Relaxed crystal structures

NbH (Cmme), relaxed in r2SCAN:
{"group": "Cmme", "cell": {"a": 3.66, "b": 4.774, "c": 4.782}, "sites": [["Nb", "4g", 0, 0.25, 0.2678], ["H", "4a", 0.25, 0, 0]]}

PdH (R3m), relaxed in r2SCAN:
{"group": "R3m", "cell": {"a": 2.904, "c": 7.172}, "sites": [["Pd", "3a", 0, 0, 0], ["H", "3a", 0, 0, 0.4614]]}

BH (Fmmm), relaxed in r2SCAN:
{"group": "Fmmm", "cell": {"a": 3.019, "b": 5.275, "c": 7.233}, "sites": [["B", "8h", 0, 0.1718, 0], ["H", "8i", 0, 0, 0.1327]]}

CuH (Fm-3m), relaxed in r2SCAN:
{"group": "Fm-3m", "cell": {"a": 3.85}, "sites": [["Cu", "4a", 0, 0, 0], ["H", "4b", 0.5, 0.5, 0.5]]}

PdH (P63mc), relaxed in r2SCAN:
{"group": "P6_3mc", "cell": {"a": 2.916, "c": 4.86}, "sites": [["Pd", "2b", "1/3", "2/3", 0.25], ["H", "2a", 0, 0, 0.1077]]}

BeH (C2/m), relaxed in r2SCAN:
{"group": "C2/m", "cell": {"a": 4.806, "b": 2.08, "c": 6.119, "beta": 89.71}, "sites": [["Be", "4i", 0.1409, 0, 0.1463], ["H", "4i", 0.6323, 0, 0.3083]]}

PdH (Pm-3m), relaxed in r2SCAN:
{"group": "Pm-3m", "cell": {"a": 3.881}, "sites": [["Pd", "3c", 0, 0.5, 0.5], ["H", "3d", 0.5, 0, 0]]}

TiH (Fm-3m), relaxed in PBEsol:
{"group": "Fm-3m", "cell": {"a": 4.143}, "sites": [["Ti", "4a", 0, 0, 0], ["H", "4b", 0.5, 0.5, 0.5]]}

MgH (P-3m1), relaxed in r2SCAN:
{"group": "P-3m1", "cell": {"a": 3.156, "c": 5.745}, "sites": [["Mg", "2d", "1/3", "2/3", 0.2341], ["H", "2d", "1/3", "2/3", 0.6257]]}
